Relaxed point defects in CaIrAl2 (Cmcm)

Each is one defect in a periodic cell, named by the atoms that it adds and removes. Nearby atoms may have rearranged, and its site needn't be the most stable one. Unless it was free, the lattice is the bulk crystal's, which may come from another functional.

One Ca vacancy (Al24Ca11Ir12), relaxed in r2SCAN:
47
Lattice="0 10.7072 0 6.2717 -5.3536 -7.2017 -6.2717 5.3536 -7.2017" pbc="T T T"
Al 0 3.268 -13.922
Ir 0 8.344 -12.603
Al 0 3.268 -11.284
Al -2.097 8.863 -11.243
Al 2.097 8.863 -11.243
Al -2.103 1.838 -10.389
Al 2.103 1.838 -10.389
Al 0 7.253 -10.37
Ca 0 10.157 -9.099
Ca 4.201 -0.604 -8.995
Ir 0 2.325 -8.983
Ir 4.181 2.324 -8.991
Ca -2.071 4.75 -9.01
Ca 2.071 4.75 -9.01
Ir -2.09 7.677 -9.014
Ir 2.09 7.677 -9.014
Ca -4.201 10.103 -8.995
Ir -4.181 13.031 -8.991
Al 4.168 -3.516 -7.615
Al -2.092 1.836 -7.619
Al 2.092 1.836 -7.619
Al -4.168 7.192 -7.615
Al 0 7.247 -7.638
Al 0 3.498 -6.76
Al 4.175 3.509 -6.761
Al -2.072 8.894 -6.792
Al 2.072 8.894 -6.792
Al -4.175 14.217 -6.761
Ir 4.132 -2.296 -5.401
Ca 0 0.597 -5.401
Ca 4.211 0.588 -5.401
Ir -2.093 3.05 -5.401
Ir 2.093 3.05 -5.401
Ca -2.096 5.971 -5.401
Ca 2.096 5.971 -5.401
Ir -4.132 8.411 -5.401
Ir 0 8.392 -5.401
Ca -4.211 11.295 -5.401
Al 0 3.498 -4.042
Al -2.072 8.894 -4.011
Al 2.072 8.894 -4.011
Al -2.092 1.836 -3.183
Al 2.092 1.836 -3.183
Al 0 7.247 -3.164
Ir 0 2.325 -1.82
Ca 0 10.157 -1.704
Al 0 7.253 -0.433

One Ir vacancy (Al24Ca12Ir11), relaxed in r2SCAN:
47
Lattice="0 10.7072 0 6.2717 -5.3536 -7.2017 -6.2717 5.3536 -7.2017" pbc="T T T"
Al 0 3.427 -13.951
Ca 0 0.494 -12.603
Al 0 3.427 -11.255
Al 2.159 -1.739 -11.181
Al -2.159 8.968 -11.181
Al -2.096 1.811 -10.379
Al 2.096 1.811 -10.379
Al 0 7.267 -10.33
Ca -2.055 4.771 -9.051
Ca 2.055 4.771 -9.051
Ca 4.217 -0.582 -8.953
Ir 0 2.336 -8.998
Ir 4.184 2.337 -8.972
Ir -2.088 7.691 -9.032
Ir 2.088 7.691 -9.032
Ca -4.217 10.125 -8.953
Ir -4.184 13.044 -8.972
Ca 0 10.143 -8.943
Al 4.175 -3.543 -7.625
Al -2.081 1.896 -7.636
Al 2.081 1.896 -7.636
Al -4.175 7.165 -7.625
Al 0 7.224 -7.61
Al 0 3.528 -6.761
Al -4.112 3.614 -6.823
Al 4.112 3.614 -6.823
Al -2.099 8.832 -6.775
Al 2.099 8.832 -6.775
Ir 4.178 -2.328 -5.401
Ca 0 0.625 -5.401
Ca 4.153 0.604 -5.401
Ir -2.112 3.059 -5.401
Ir 2.112 3.059 -5.401
Ca -2.1 5.96 -5.401
Ca 2.1 5.96 -5.401
Ir -4.178 8.379 -5.401
Ir 0 8.41 -5.401
Ca -4.153 11.311 -5.401
Al 0 3.528 -4.041
Al -2.099 8.832 -4.027
Al 2.099 8.832 -4.027
Al -2.081 1.896 -3.166
Al 2.081 1.896 -3.166
Al 0 7.224 -3.192
Ca 0 10.143 -1.86
Ir 0 2.336 -1.804
Al 0 7.267 -0.473

One Al vacancy (Al23Ca12Ir12), relaxed in r2SCAN:
47
Lattice="0 10.7072 0 6.2717 -5.3536 -7.2017 -6.2717 5.3536 -7.2017" pbc="T T T"
Ca 0 0.686 -12.705
Ir 0 8.419 -12.605
Al 0 3.513 -11.271
Al -2.092 8.884 -11.242
Al 2.092 8.884 -11.242
Al -2.084 1.857 -10.364
Al 2.084 1.857 -10.364
Al 0 7.254 -10.379
Ca 4.225 -0.603 -8.977
Ir 4.17 2.315 -9.008
Ir 0 2.355 -8.986
Ca -2.091 4.772 -9.004
Ca 2.091 4.772 -9.004
Ir -2.085 7.689 -9.014
Ir 2.085 7.689 -9.014
Ca -4.225 10.104 -8.977
Ca 0 10.143 -9.022
Ir -4.17 13.022 -9.008
Al 4.177 -3.463 -7.626
Al -2.093 1.86 -7.612
Al 2.093 1.86 -7.612
Al -4.177 7.244 -7.626
Al 0 7.244 -7.64
Al 4.172 3.518 -6.778
Al -2.095 8.873 -6.781
Al 2.095 8.873 -6.781
Al -4.172 14.225 -6.778
Al 0 3.496 -6.746
Ir 4.174 -2.334 -5.377
Ca 0 0.592 -5.411
Ca 4.186 0.604 -5.395
Ir -2.091 3.048 -5.39
Ir 2.091 3.048 -5.39
Ca -2.105 5.973 -5.386
Ca 2.105 5.973 -5.386
Ir -4.174 8.374 -5.377
Ir 0 8.402 -5.409
Ca -4.186 11.311 -5.395
Al 0 3.458 -4.006
Al -2.119 8.861 -4.041
Al 2.119 8.861 -4.041
Al -2.091 1.867 -3.173
Al 2.091 1.867 -3.173
Al 0 7.256 -3.168
Ir 0 2.309 -1.762
Ca 0 10.17 -1.85
Al 0 7.361 -0.451
